Relaxed surfaces of Sr7ZrAl6O18 (R-3)

Miller indices refer to the conventional cell with roughly a = 14.3 Å, c = 6.7 Å. A slab's termination, or an adsorbate's site, needn't be the most stable one. Unless it was free, the lattice is the bulk crystal's, which may come from another functional.

A (11-20) slab (12 Al, 36 O, 14 Sr and 2 Zr atoms), relaxed in r2SCAN with the first 30 atoms held:
64
Lattice="6.643 0 0 2.2143 8.2815 0 0 0 30.7489" pbc="T T F"
O 6.56 2.83 12.197
O 4.356 6.649 12.295
Sr 6.673 5.331 12.804
O 2.142 1.255 12.949
Al 3.168 5.42 13.043
O 2.347 3.779 13.419
O 6.715 7.904 13.456
Al 0.954 2.517 13.639
Sr 4.459 2.355 13.836
O 2.131 6.512 14.035
O 4.562 4.979 14.246
O 6.726 1.061 14.444
O 6.776 3.663 14.872
Sr 4.398 7.686 14.852
Al 7.904 7.937 14.894
O 4.296 0.477 15.877
Al 5.382 4.485 15.855
Sr 2.245 4.736 15.897
O 4.345 3.08 16.305
O 2.081 7.443 16.503
O 4.512 5.91 16.714
Sr 6.613 1.786 16.913
Al 3.475 1.624 17.11
O 2.081 0.361 17.33
O 6.571 4.518 17.293
Al 3.475 7.002 17.706
O 2.287 2.885 17.8
Sr 6.613 7.092 17.945
O 2.287 5.774 18.454
O 4.512 1.31 18.552
O 4.443 8.126 7.777
Sr 4.166 0.823 8.678
Al 0.953 0.215 8.866
O 2.237 6.953 9.079
O 6.504 1.56 9.298
Sr 4.563 5.847 9.382
O 4.289 3.496 9.602
O 6.885 4.396 9.931
Al 7.838 5.9 10.038
O 2.004 0.461 10.301
Al 5.766 2.847 10.377
O 6.581 7.043 10.49
Sr 2.255 3 10.832
O 4.557 1.527 11.242
O 2.224 5.505 11.423
Zr 5.518 8.279 11.797
Sr 6.642 0.037 11.873
Sr 4.43 4.103 18.876
Zr 1.125 4.143 18.952
O 4.419 6.917 19.326
O 6.515 2.614 19.507
Sr 2.173 1.141 19.917
O 6.705 5.379 20.259
Al 5.306 1.294 20.372
O 2.424 3.68 20.447
Al 5.449 6.522 20.711
O 6.401 8.026 20.818
O 6.783 0.644 21.147
Sr 2.08 6.575 21.367
O 4.568 2.58 21.451
O 4.406 5.47 21.67
Al 3.476 3.926 21.883
Sr 6.906 3.318 22.071
O 2.2 4.296 22.972

A (02-21) slab (18 Al, 54 O, 21 Sr and 3 Zr atoms), relaxed in r2SCAN with the first 43 atoms held:
96
Lattice="9.3913 0 0 -1.563 9.2603 0 0 0 30.0545" pbc="T T F"
O 7.87 2.314 12.041
Sr 3.107 2.102 12.095
O 2.47 6.728 12.237
O 7.151 6.661 12.213
Al 6.419 1.293 12.359
Sr 0 0 12.759
Al 1.41 7.967 13.159
O 5.359 2.532 13.281
O 0.677 2.599 13.305
Sr 4.722 7.159 13.423
O -0.042 6.946 13.477
O 2.45 0.315 13.946
O 6.301 4.927 13.916
Al 7.682 6.221 13.946
O 6.856 0.481 13.994
Sr 1.577 5.038 14.084
O 3.229 3.035 14.64
Al 4.903 3.856 14.554
Sr 7.819 2.885 14.686
O 2.456 7.681 14.71
O 6.932 7.567 14.883
Zr 1.566 1.853 15.027
O 4.029 5.399 15.171
O -0.886 5.285 15.344
O -0.097 0.67 15.415
Sr 4.705 0.82 15.369
Al 6.058 9.11 15.5
Sr -0.008 7.928 15.971
O 5.668 3.225 16.06
O 0.683 3.39 16.109
Al 3.279 6.745 16.108
O 4.66 8.039 16.138
Sr 6.239 5.807 16.632
O 1.612 6.02 16.578
O 2.456 1.107 16.75
O 7.165 1.174 16.774
Al 0.16 4.999 16.896
Sr 3.133 3.706 17.296
Al 6.105 2.412 17.696
O -0.9 6.238 17.818
O 3.81 6.305 17.842
O 4.654 1.391 18.014
Sr 0.026 1.604 17.959
O 8.667 3.176 7.923
Sr 4.6 5.626 8.41
O 6.021 3.08 8.845
O 5.201 8.037 8.824
Sr 1.368 3.616 8.943
Al 7.574 4.09 8.883
O 6.924 5.71 9.143
O 3.15 1.204 9.222
Sr 7.837 1.166 9.294
O 2.273 6.018 9.398
Al 4.567 2.352 9.583
O -1.222 8.508 9.827
Al 1.726 0.37 10.069
O 3.754 3.795 10.185
Sr 3.183 8.34 10.198
Zr 6.359 7.395 10.341
O 8.585 4.107 10.408
O 0.815 1.781 10.581
O 5.293 1.438 10.896
O 4.645 6.166 10.884
Sr 0.062 6.387 10.902
Al 2.934 5.397 10.955
O 0.987 8.817 11.415
O 5.565 8.965 11.443
O 1.55 4.317 11.537
Sr 6.247 4.275 11.611
Al 0.09 3.058 11.655
O 0.014 8.642 18.35
Al 3.022 0.607 18.456
O 5.358 4.007 18.451
O 0.596 4.122 18.552
Sr 4.742 8.621 18.618
O 7.298 2.337 19.06
O 6.345 6.726 19.102
Al 8.008 7.583 19.146
Sr 1.601 6.566 19.299
O 2.244 1.886 19.425
O 2.333 8.892 19.677
O 7.193 9.222 19.671
Zr 4.723 5.582 19.845
Al 1.386 3.317 19.956
Sr 7.836 4.705 20.083
O 2.768 4.406 20.188
Al 7.913 1.346 20.395
O -0.478 6.973 20.536
O -0.047 2.499 20.792
Sr 4.581 2.47 20.756
O 3.889 7.192 20.79
O 6.383 0.678 21.002
O 5.698 4.559 21.151
Al 3.386 8.821 21.208
Sr 0.098 9.259 21.25
O 3.806 0.411 22.174

A (12-32) slab (24 Al, 72 O, 28 Sr and 4 Zr atoms), relaxed in r2SCAN with the first 48 atoms held:
128
Lattice="9.3913 0 0 -3.1327 15.494 0 0 0 26.1759" pbc="T T F"
O 6.301 1.337 11.121
O -0.896 10.604 11.052
Al 4.842 9.135 11.188
Sr 0.009 4.739 11.323
O 4.599 4.627 11.433
O -2.45 14.171 11.423
Al 2.973 12.31 11.524
O 3.175 8.376 11.601
O 2.535 14.135 11.592
Al 4.903 0.265 11.757
Sr -1.589 8.227 11.762
Al 2.926 4.16 12.113
Sr 6.285 11.692 12.108
O 2.16 5.784 12.278
Al 1.723 7.609 12.346
O 1.521 11.542 12.269
O 7.146 5.747 12.446
O 0.097 15.292 12.437
Sr 4.686 15.18 12.547
O 1.528 3.088 12.749
Al -0.146 10.784 12.682
O 0.677 9.109 12.836
O 5.592 9.315 12.818
Sr 6.251 3.182 12.926
O -0.677 12.517 13.123
O 4.033 12.528 13.053
Sr 4.696 6.64 13.291
Zr -1.566 14.387 13.291
O 0.677 0.762 13.458
O 5.359 0.751 13.529
O -0.677 4.171 13.745
Sr 3.14 10.098 13.655
O 3.799 3.964 13.763
O -1.528 10.192 13.833
Al 0.146 2.495 13.9
Sr 1.572 13.593 14.034
O 2.246 7.532 14.135
O 6.162 13.481 14.144
Al 7.668 5.67 14.236
O 7.87 1.737 14.312
O 7.231 7.495 14.304
Sr 3.107 1.587 14.473
Al 6.466 9.12 14.468
Sr 1.589 5.052 14.82
Al 4.489 13.014 14.825
O 6.216 4.903 14.981
O 3.723 14.639 14.989
Al 6.419 0.969 15.057
O 2.784 11.755 6.931
O 0.965 14.507 7.821
Zr 1.364 12.466 7.884
Sr 7.924 4.083 8.003
O 2.606 2.066 8.229
Sr 6.298 7.678 8.154
O 6.869 2.019 8.422
O -0.074 11.152 8.464
Sr 4.752 11.607 8.466
Al 3.042 0.3 8.561
O 1.599 7.85 8.568
O 1.032 5.079 8.656
O 5.418 5.387 8.707
O 5.02 13.81 8.662
Al 1.574 3.348 8.974
O 6.604 9.75 9.035
Sr 3.2 15.108 9.012
Al 0.402 6.756 9.133
O -1.497 14.985 9.074
O 8.033 6.426 9.163
Sr 4.772 2.812 9.42
Al -1.561 10.941 9.402
O 0.003 2.791 9.528
O -2.405 12.414 9.635
Al 6.396 14.25 9.649
O 2.28 12.329 9.68
Sr 3.155 6.28 9.78
Al 7.753 1.924 9.975
O 4.014 0.546 10.071
Sr 1.507 9.78 10.081
O 8.58 0.387 10.265
O 2.543 3.69 10.391
O 7.213 3.745 10.451
O 5.524 7.59 10.545
Zr 6.238 5.48 10.574
Sr -0.058 13.393 10.675
O 4.182 10.783 10.849
O 0.554 7.209 10.909
Sr 1.464 1.183 11.066
O 4.779 8.532 15.094
O -0.469 14.477 15.077
Sr 0.047 8.596 15.167
Al 4.599 4.133 15.415
O 2.708 12.012 15.402
O 5.252 2.438 15.519
O 0.985 2.804 15.454
Sr -1.713 12.091 15.486
O -0.538 6.085 15.566
O 3.948 5.776 15.818
O 2.264 9.466 16.048
Zr 3.16 7.701 16.1
O 6.875 9.63 16.14
O 5.297 12.405 16.413
Sr 8.022 3.46 16.628
O 0.035 10.815 16.677
Al 1.815 11.039 16.693
Sr 6.322 6.99 16.775
Al -0.415 14.755 16.83
O 6.971 1.067 16.938
O 3.278 3.555 16.948
O 2.334 0.968 17.014
Al 1.748 2.606 17.036
O 1.496 6.6 17.134
Al -0.283 6.547 17.333
O -1.742 13.804 17.402
O 1.196 14.728 17.408
Al -1.341 9.948 17.463
O -0.846 8.24 17.609
Sr 4.683 10.202 17.641
Sr 3.264 13.639 17.624
Sr 4.787 1.489 17.758
O 4.185 7.663 17.844
Sr 9.162 0.374 17.874
O 7.883 5.512 17.968
Al 6.351 12.78 17.976
O 2.696 11.378 18.113
O 0.484 2.778 18.158
O 6.994 11.132 18.288
Sr 3.109 5.525 18.361
O 5.313 13.803 18.867

A (14-50) slab (24 Al, 72 O, 28 Sr and 4 Zr atoms), relaxed in r2SCAN with the first 52 atoms held:
128
Lattice="6.643 0 0 2.2143 21.9107 0 0 0 26.5477" pbc="T T F"
Al 1.261 6.244 11.67
O 4.345 10.822 11.773
Al 5.382 12.297 11.808
Al 3.168 18.988 11.78
Sr 0.03 0.009 11.912
O 4.356 1.421 11.863
Sr 2.214 3.13 11.918
Zr 5.536 3.13 11.918
Sr 4.398 6.251 11.924
O 2.081 7.918 11.851
Sr 6.613 9.4 11.924
Sr 2.245 12.521 11.93
Sr 4.398 15.65 11.907
Sr 6.673 18.771 11.913
O 6.715 4.839 11.974
Al 7.904 15.874 12.029
O 4.562 20.253 11.986
Al 3.475 9.183 12.057
O 2.298 17.349 12.064
Al 3.168 0.016 12.167
O 2.287 10.149 13.122
O 4.512 13.363 13.085
O 2.131 5.671 13.231
O 6.571 11.858 13.177
O 6.51 16.328 13.227
O 6.776 21.116 13.16
O 4.512 8.415 13.316
O 2.347 19.668 13.32
O 6.715 2.227 13.37
O 4.356 3.936 13.426
O 2.081 14.88 13.388
O 2.131 0.723 13.462
Al 3.475 14.07 14.38
Al 3.168 4.903 14.491
O 6.56 18.647 14.483
Al 7.597 20.122 14.519
Sr 4.398 1.565 14.618
Sr 6.673 4.685 14.624
Sr 2.245 7.835 14.623
O 6.571 9.247 14.574
Zr 1.107 10.955 14.629
Sr 4.429 10.955 14.629
Sr 6.613 14.076 14.635
O 4.296 15.743 14.562
Sr 2.184 17.225 14.634
Sr 4.459 20.346 14.64
Al 1.261 1.789 14.74
O 4.562 6.167 14.697
O 2.287 12.664 14.685
O 2.298 3.264 14.775
Al 5.689 17.008 14.767
Al 5.382 7.841 14.878
O 6.866 16.231 7.871
O 6.301 11.892 8.027
O 4.132 18.252 8.018
O 3.859 5.406 8.173
O 6.81 7.085 8.187
Sr 2.546 7.438 8.653
O 0.034 0.085 8.813
O 2.141 2.852 8.8
Sr 6.184 4.982 8.928
O 4.138 15.368 8.946
Zr 5.538 17.225 8.902
O 6.904 18.991 8.875
Sr 6.524 14.204 8.982
Sr 2.192 17.18 8.986
Sr 4.446 11.056 9.086
O 2.345 12.396 9.123
Al 3 4.38 9.233
Al 7.463 11.347 9.154
Sr 4.515 20.2 9.349
Al 1.045 1.492 9.393
Sr 4.332 1.475 9.362
Al 6.213 8.126 9.411
O 7.374 9.541 9.409
Al 7.807 20.437 9.35
Al 3.248 14.002 9.585
O 4.516 8.627 9.933
O 6.497 2.491 10.195
O 6.576 21.28 10.211
O 2.052 5.479 10.26
O 4.2 3.919 10.473
O 4.554 13.201 10.471
O 2.288 19.771 10.475
O 2.085 0.824 10.637
O 6.786 11.825 10.729
O 2.1 14.695 10.714
O 6.664 16.261 10.66
O 4.468 18.022 10.772
O 6.466 7.137 10.914
O 6.82 6.948 15.634
O 6.5 2.261 15.819
O 4.39 17.974 15.776
O 6.758 21.301 15.834
O 4.558 13.261 15.911
O 2.194 19.736 15.888
O 2.089 0.884 16.077
O 2.443 10.166 16.075
O 6.569 16.225 16.073
O 4.591 8.606 16.288
O 2.282 14.716 16.337
O 6.789 11.595 16.352
O 2.127 5.459 16.615
Al 3.395 0.084 16.963
O 5.912 4.545 17.138
Al 7.073 5.96 17.137
Sr 2.311 12.61 17.186
Al 5.598 12.593 17.154
Al 7.693 15.559 17.197
Sr 4.342 15.796 17.198
Al 3.643 9.705 17.315
O 4.298 1.689 17.425
Al 5.823 2.739 17.394
Sr 2.197 3.03 17.462
Sr 7.103 9.104 17.62
Zr 3.319 18.772 17.645
Sr 6.665 18.816 17.562
O 4.72 20.628 17.601
Sr 2.334 21.793 17.566
O 4.502 11.234 17.747
O 6.609 14.001 17.735
O 1.953 17.005 17.672
Sr 4.097 6.647 17.894
O 6.476 7 18.361
O 2.784 8.679 18.375
O 0.342 2.193 18.521
O 4.725 17.744 18.53
O 8.634 19.765 18.677
